Relaxed structures from a DFT study of the etch step (*Si)(*SiH)2SiH + HBr(g) → (*Si)(*SiH)2SiBr + H2(g) (HBr replacing H) on Si(110), with one H on each top Si atom

They can include metastable forms, forms that only their symmetry keeps from distorting, and reference structures, such as a clean host or a free molecule. Many lattices were held, and may come from another functional. Learned potentials proposed many of the starting structures, and made any amorphous part.

A slab (1 Br, 25 H and 60 Si atoms), relaxed in r2SCAN+rVV10 with the first 24 atoms held:
86
Lattice="11.531 0 0 0 10.8715 0 0 0 27.5" pbc="T T F"
H 0 0.874 6
H 3.844 0.874 6
H 7.687 0.874 6
H 1.922 3.203 6
H 5.766 3.203 6
H 9.609 3.203 6
H 0 6.309 6
H 3.844 6.309 6
H 7.687 6.309 6
H 1.922 8.639 6
H 5.766 8.639 6
H 9.609 8.639 6
Si 0 0 7.214
Si 3.844 0 7.214
Si 7.687 0 7.214
Si 1.922 4.077 7.214
Si 5.766 4.077 7.214
Si 9.609 4.077 7.214
Si 0 5.436 7.214
Si 3.844 5.436 7.214
Si 7.687 5.436 7.214
Si 1.922 9.513 7.214
Si 5.766 9.513 7.214
Si 9.609 9.513 7.214
Si 0 1.36 9.125
Si 3.843 1.36 9.126
Si 7.688 1.36 9.126
Si 1.921 2.718 9.126
Si 5.765 2.717 9.123
Si 9.609 2.718 9.126
Si 0 6.795 9.125
Si 3.843 6.796 9.125
Si 7.688 6.796 9.126
Si 1.921 8.153 9.126
Si 5.766 8.153 9.125
Si 9.61 8.153 9.126
Si 0 0.001 11.043
Si 1.921 4.078 11.042
Si 5.765 4.08 11.037
Si 9.609 4.079 11.043
Si 0 5.437 11.043
Si 3.843 5.436 11.042
Si 7.688 5.437 11.043
Si 1.921 9.513 11.043
Si 5.765 9.513 11.043
Si 9.61 9.513 11.043
Si 3.843 10.87 11.042
Si 7.687 10.87 11.041
Si 5.765 2.711 12.946
Si 0 1.361 12.961
Si 3.84 1.358 12.96
Si 7.689 1.357 12.959
Si 1.921 2.72 12.96
Si 9.609 2.718 12.959
Si 0 6.796 12.962
Si 3.843 6.796 12.959
Si 7.687 6.797 12.961
Si 1.921 8.155 12.961
Si 5.765 8.155 12.962
Si 9.61 8.155 12.961
Si 5.765 4.099 14.838
Si 1.921 4.085 14.871
Si 9.61 4.084 14.87
Si 0 5.427 14.87
Si 3.837 5.433 14.871
Si 7.692 5.431 14.871
Si 1.92 9.522 14.87
Si 5.765 9.521 14.87
Si 9.61 9.523 14.87
Si 0 10.865 14.869
Si 3.843 10.862 14.869
Si 7.687 10.862 14.869
H 5.767 3.194 16.04
H -0.001 0.866 16.082
H 3.846 0.866 16.082
H 7.684 0.866 16.081
H 1.924 3.213 16.085
H 9.606 3.214 16.084
H 3.849 6.305 16.083
H 7.679 6.295 16.089
H 11.529 6.299 16.084
H 1.92 8.65 16.083
H 9.61 8.65 16.083
H 5.765 8.651 16.084
H 5.539 4.012 17.628
Br 5.416 4.646 18.904

A slab (1 Br, 25 H and 60 Si atoms), relaxed in r2SCAN+rVV10 with the first 24 atoms held:
86
Lattice="11.531 0 0 0 10.8715 0 0 0 27.5" pbc="T T F"
H 0 0.874 6
H 3.844 0.874 6
H 7.687 0.874 6
H 1.922 3.203 6
H 5.766 3.203 6
H 9.609 3.203 6
H 0 6.309 6
H 3.844 6.309 6
H 7.687 6.309 6
H 1.922 8.639 6
H 5.766 8.639 6
H 9.609 8.639 6
Si 0 0 7.214
Si 3.844 0 7.214
Si 7.687 0 7.214
Si 1.922 4.077 7.214
Si 5.766 4.077 7.214
Si 9.609 4.077 7.214
Si 0 5.436 7.214
Si 3.844 5.436 7.214
Si 7.687 5.436 7.214
Si 1.922 9.513 7.214
Si 5.766 9.513 7.214
Si 9.609 9.513 7.214
Si 0 1.369 9.116
Si 3.848 1.359 9.131
Si 7.683 1.359 9.13
Si 1.928 2.712 9.12
Si 5.765 2.72 9.147
Si 9.603 2.713 9.12
Si 0 6.794 9.125
Si 3.848 6.793 9.123
Si 7.682 6.793 9.123
Si 1.925 8.154 9.124
Si 5.765 8.159 9.128
Si 9.606 8.154 9.124
Si 0 0.021 11.031
Si 1.929 4.058 11.041
Si 9.601 4.058 11.041
Si 0 5.399 11.018
Si 3.847 5.42 11.03
Si 7.683 5.42 11.03
Si 1.918 9.537 11.023
Si 5.765 9.53 11.04
Si 9.613 9.536 11.024
Si 3.848 0.02 11.064
Si 7.682 0.02 11.064
Si 5.765 4.057 11.101
Si 0 6.756 12.916
Si 3.83 6.828 12.896
Si 7.7 6.827 12.896
Si 1.891 8.138 12.896
Si 9.639 8.137 12.897
Si 5.765 8.163 12.942
Si 3.841 1.346 13.022
Si 7.689 1.346 13.022
Si 0 1.359 12.968
Si 1.925 2.714 12.976
Si 9.605 2.714 12.976
Si 5.765 2.731 13.091
Si 3.789 5.534 14.832
Si 7.741 5.533 14.833
Si 1.881 9.438 14.826
Si 9.648 9.438 14.825
Si 0 10.824 14.847
Si 1.929 4.106 14.867
Si 9.601 4.106 14.867
Si 5.764 4.307 14.915
Si 0 5.434 14.857
Si 5.765 9.476 14.888
Si 3.789 10.765 14.89
Si 7.741 10.766 14.889
H 5.771 1.389 15.252
H 5.758 1.586 15.971
H 3.755 6.429 16.025
H 7.775 6.429 16.026
H 1.849 8.552 16.028
H 9.68 8.553 16.028
H 3.651 0.699 16.137
H 7.879 0.699 16.137
H 0 0.795 16.081
H 1.964 3.258 16.096
H 9.567 3.258 16.096
H 0 6.329 16.053
H 5.766 8.559 16.067
Br 5.759 3.703 17.121

A slab (1 Br, 25 H and 60 Si atoms), relaxed in r2SCAN+rVV10 with the first 24 atoms held:
86
Lattice="11.531 0 0 0 10.8715 0 0 0 27.5" pbc="T T F"
H 0 0.874 6
H 3.844 0.874 6
H 7.687 0.874 6
H 1.922 3.203 6
H 5.766 3.203 6
H 9.609 3.203 6
H 0 6.309 6
H 3.844 6.309 6
H 7.687 6.309 6
H 1.922 8.639 6
H 5.766 8.639 6
H 9.609 8.639 6
Si 0 0 7.214
Si 3.844 0 7.214
Si 7.687 0 7.214
Si 1.922 4.077 7.214
Si 5.766 4.077 7.214
Si 9.609 4.077 7.214
Si 0 5.436 7.214
Si 3.844 5.436 7.214
Si 7.687 5.436 7.214
Si 1.922 9.513 7.214
Si 5.766 9.513 7.214
Si 9.609 9.513 7.214
Si 0 1.36 9.126
Si 3.843 1.361 9.124
Si 7.688 1.361 9.124
Si 1.922 2.718 9.127
Si 5.766 2.718 9.124
Si 9.609 2.718 9.127
Si 0 6.795 9.125
Si 3.844 6.796 9.126
Si 7.687 6.796 9.126
Si 1.922 8.153 9.126
Si 5.766 8.153 9.126
Si 9.61 8.153 9.126
Si 0.001 0 11.043
Si 1.923 4.08 11.043
Si 5.766 4.08 11.04
Si 9.61 4.08 11.043
Si 0.001 5.437 11.043
Si 3.845 5.438 11.044
Si 7.687 5.438 11.045
Si 1.922 9.513 11.042
Si 5.766 9.513 11.044
Si 9.611 9.513 11.042
Si 3.844 10.87 11.037
Si 7.688 10.87 11.039
Si 0.001 1.36 12.96
Si 3.843 1.357 12.953
Si 7.691 1.357 12.956
Si 1.923 2.718 12.958
Si 5.767 2.712 12.953
Si 9.611 2.718 12.959
Si 0.002 6.795 12.961
Si 3.848 6.8 12.962
Si 7.687 6.801 12.962
Si 1.923 8.154 12.961
Si 5.767 8.164 12.972
Si 9.612 8.154 12.961
Si 5.767 4.094 14.849
Si 1.923 4.083 14.868
Si 9.613 4.084 14.869
Si 0.003 5.426 14.869
Si 3.841 5.428 14.869
Si 7.694 5.429 14.869
Si 1.923 9.523 14.868
Si 5.766 9.535 14.884
Si 9.613 9.522 14.869
Si 0.002 10.865 14.869
Si 3.84 10.869 14.865
Si 7.694 10.868 14.867
H 0.003 0.865 16.083
H 3.817 0.887 16.065
H 7.715 0.883 16.069
H 1.927 3.212 16.083
H 5.768 3.217 16.068
H 9.609 3.214 16.084
H 0.004 6.297 16.083
H 3.851 6.294 16.087
H 7.683 6.294 16.087
H 1.926 8.652 16.082
H 5.765 8.66 16.096
H 9.611 8.651 16.083
H 5.737 1.96 17.507
Br 5.718 1.151 18.684

A slab (1 Br, 25 H and 60 Si atoms), relaxed in r2SCAN+rVV10 with the first 24 atoms held:
86
Lattice="11.531 0 0 0 10.8715 0 0 0 27.5" pbc="T T F"
H 0 0.874 6
H 3.844 0.874 6
H 7.687 0.874 6
H 1.922 3.203 6
H 5.766 3.203 6
H 9.609 3.203 6
H 0 6.309 6
H 3.844 6.309 6
H 7.687 6.309 6
H 1.922 8.639 6
H 5.766 8.639 6
H 9.609 8.639 6
Si 0 0 7.214
Si 3.844 0 7.214
Si 7.687 0 7.214
Si 1.922 4.077 7.214
Si 5.766 4.077 7.214
Si 9.609 4.077 7.214
Si 0 5.436 7.214
Si 3.844 5.436 7.214
Si 7.687 5.436 7.214
Si 1.922 9.513 7.214
Si 5.766 9.513 7.214
Si 9.609 9.513 7.214
Si 0 1.36 9.126
Si 3.844 1.361 9.124
Si 7.688 1.36 9.124
Si 1.922 2.718 9.127
Si 5.766 2.717 9.124
Si 9.609 2.718 9.127
Si 0 6.796 9.125
Si 3.843 6.796 9.126
Si 7.687 6.796 9.126
Si 1.921 8.153 9.126
Si 5.765 8.153 9.126
Si 9.609 8.153 9.126
Si 0 0 11.042
Si 1.922 4.08 11.043
Si 5.766 4.079 11.041
Si 9.609 4.08 11.043
Si 0 5.437 11.042
Si 3.845 5.438 11.044
Si 7.687 5.438 11.044
Si 1.922 9.512 11.042
Si 5.766 9.512 11.045
Si 9.61 9.512 11.042
Si 3.844 10.87 11.038
Si 7.688 10.87 11.038
Si 0.001 1.36 12.959
Si 3.842 1.357 12.953
Si 7.69 1.357 12.954
Si 1.922 2.718 12.957
Si 5.766 2.712 12.953
Si 9.61 2.718 12.957
Si 0.001 6.795 12.961
Si 3.847 6.799 12.963
Si 7.686 6.799 12.963
Si 1.922 8.153 12.961
Si 5.766 8.163 12.973
Si 9.611 8.154 12.961
Si 1.922 4.082 14.868
Si 5.767 4.092 14.851
Si 9.612 4.083 14.868
Si 0.002 5.426 14.868
Si 3.841 5.427 14.869
Si 7.693 5.427 14.869
Si 1.92 9.522 14.868
Si 5.765 9.534 14.884
Si 9.611 9.522 14.868
Si 0 10.865 14.868
Si 3.837 10.868 14.864
Si 7.693 10.868 14.866
H 0.001 0.865 16.081
H 3.815 0.884 16.064
H 7.713 0.883 16.068
H 1.925 3.211 16.083
H 5.767 3.215 16.07
H 9.609 3.212 16.083
H 0.002 6.296 16.083
H 3.85 6.293 16.087
H 7.683 6.293 16.086
H 1.923 8.651 16.082
H 5.765 8.663 16.097
H 9.609 8.652 16.083
H 5.74 1.904 17.503
Br 5.737 1.135 18.706

A slab (1 Br, 23 H and 60 Si atoms), relaxed in r2SCAN+rVV10 with the first 24 atoms held:
84
Lattice="11.531 0 0 0 10.8715 0 0 0 27.5" pbc="T T F"
H 0 0.874 6
H 3.844 0.874 6
H 7.687 0.874 6
H 1.922 3.203 6
H 5.766 3.203 6
H 9.609 3.203 6
H 0 6.309 6
H 3.844 6.309 6
H 7.687 6.309 6
H 1.922 8.639 6
H 5.766 8.639 6
H 9.609 8.639 6
Si 0 0 7.214
Si 3.844 0 7.214
Si 7.687 0 7.214
Si 1.922 4.077 7.214
Si 5.766 4.077 7.214
Si 9.609 4.077 7.214
Si 0 5.436 7.214
Si 3.844 5.436 7.214
Si 7.687 5.436 7.214
Si 1.922 9.513 7.214
Si 5.766 9.513 7.214
Si 9.609 9.513 7.214
Si 0 1.362 9.123
Si 3.844 1.36 9.128
Si 7.687 1.36 9.128
Si 1.923 2.716 9.125
Si 5.765 2.717 9.129
Si 9.608 2.716 9.125
Si 0 6.796 9.125
Si 3.845 6.796 9.124
Si 7.686 6.795 9.124
Si 1.923 8.153 9.125
Si 5.765 8.156 9.127
Si 9.608 8.153 9.125
Si 0 0.006 11.04
Si 3.844 0.005 11.049
Si 7.687 0.005 11.049
Si 1.923 4.073 11.043
Si 9.607 4.073 11.043
Si 0 5.427 11.036
Si 3.844 5.433 11.039
Si 7.686 5.432 11.039
Si 1.92 9.52 11.036
Si 5.765 9.519 11.044
Si 9.611 9.519 11.036
Si 5.765 4.074 11.054
Si -0.001 6.784 12.949
Si 3.84 6.809 12.94
Si 7.69 6.809 12.94
Si 1.911 8.15 12.941
Si 9.619 8.15 12.941
Si 0 1.359 12.964
Si 3.838 1.353 12.98
Si 7.692 1.354 12.979
Si 1.921 2.718 12.965
Si 5.765 2.707 12.982
Si 9.609 2.719 12.965
Si 5.765 8.163 12.961
Si 5.765 4.154 14.838
Si 1.922 4.089 14.871
Si 9.607 4.089 14.871
Si -0.001 5.429 14.867
Si 3.825 5.458 14.854
Si 7.704 5.457 14.854
Si 1.912 9.498 14.854
Si 5.766 9.518 14.881
Si 9.618 9.498 14.855
Si 3.828 10.839 14.879
Si 7.703 10.839 14.878
Si -0.001 10.85 14.863
H 0 0.843 16.083
H 3.777 0.817 16.102
H 7.753 0.817 16.101
H 1.935 3.225 16.089
H 9.595 3.225 16.089
H 0 6.309 16.075
H 3.847 6.321 16.072
H 7.682 6.32 16.073
H 1.901 8.619 16.063
H 5.767 8.632 16.084
H 9.628 8.619 16.064
Br 5.763 3.018 16.791
